Relaxed crystal structures

Rb12O5F2 (C2/m), relaxed in r2SCAN:
{"group": "C2/m", "cell": {"a": 15.829, "b": 7.179, "c": 9.185, "beta": 106.35}, "sites": [["Rb", "4i", 0.0465, 0, 0.2963], ["Rb", "4i", 0.4985, 0, 0.7151], ["Rb", "8j", 0.156, 0.2528, 0.059], ["Rb", "8j", 0.1813, 0.2647, 0.6091], ["O", "2a", 0, 0, 0], ["O", "4i", 0.3036, 0, 0.1502], ["O", "4i", 0.3193, 0, 0.6562], ["F", "4h", 0, 0.2325, 0.5]]}

Rb2CO3 (P21/c), relaxed in r2SCAN:
{"group": "P2_1/c", "cell": {"a": 5.866, "b": 10.044, "c": 7.399, "beta": 98.32}, "sites": [["Rb", "4e", 0.2371, 0.2258, 0.474], ["Rb", "4e", 0.2596, 0.5824, 0.3102], ["C", "4e", 0.2521, 0.5823, 0.7401], ["O", "4e", 0.089, 0.6332, 0.8177], ["O", "4e", 0.2379, 0.0397, 0.1826], ["O", "4e", 0.4301, 0.6528, 0.7164]]}

Rb5O2F (Cmcm), relaxed in r2SCAN:
{"group": "Cmcm", "cell": {"a": 5.317, "b": 14.032, "c": 13.674}, "sites": [["Rb", "4c", 0, 0.2192, 0.25], ["Rb", "8f", 0, 0.0491, 0.612], ["Rb", "8f", 0, 0.3, 0.5674], ["O", "8f", 0, 0.1365, 0.0635], ["F", "4c", 0, 0.8012, 0.25]]}

Rb(O2)3 (C2/c), relaxed in r2SCAN:
{"group": "C2/c", "cell": {"a": 8.315, "b": 5.615, "c": 9.908, "beta": 67.71}, "sites": [["Rb", "4e", 0, 0.0824, 0.25], ["O", "8f", 0.1161, 0.2945, 0.9293], ["O", "8f", 0.2374, 0.1823, 0.4551], ["O", "8f", 0.4079, -0.0587, 0.6548]]}

RbO3 (P21), relaxed in r2SCAN:
{"group": "P2_1", "cell": {"a": 4.359, "b": 5.922, "c": 5.533, "beta": 99.9}, "sites": [["Rb", "2a", 0.0545, 0, 0.2285], ["O", "2a", 0.2261, 0.4933, 0.3248], ["O", "2a", 0.4841, 0.1821, 0.9073], ["O", "2a", 0.5139, 0.5338, 0.2759]]}

Rb3OF (C2/c), relaxed in r2SCAN:
{"group": "C2/c", "cell": {"a": 13.305, "b": 12.219, "c": 7.31, "beta": 96.74}, "sites": [["Rb", "8f", 0.1231, 0.0658, 0.13], ["Rb", "8f", 0.1249, 0.2334, 0.5704], ["Rb", "8f", 0.1442, 0.4261, 0.205], ["O", "8f", 0.245, 0.4203, 0.5395], ["F", "4e", 0, 0.2564, 0.25], ["F", "4e", 0, 0.9037, 0.25]]}

Rb3(O2)2F (Immm), relaxed in r2SCAN:
{"group": "Immm", "cell": {"a": 3.931, "b": 4.195, "c": 20.115}, "sites": [["Rb", "2a", 0, 0, 0], ["Rb", "4i", 0, 0, 0.3419], ["O", "4i", 0, 0, 0.1355], ["O", "4i", 0, 0, 0.2017], ["F", "2c", 0.5, 0.5, 0]]}

Rb3(CO3)F (R-3c), relaxed in r2SCAN:
{"group": "R-3c", "cell": {"a": 7.809, "c": 17.018}, "sites": [["Rb", "18e", 0.4283, 0, 0.25], ["C", "6a", 0, 0, 0.25], ["O", "18e", 0.8339, 0, 0.25], ["F", "6b", 0, 0, 0]]}
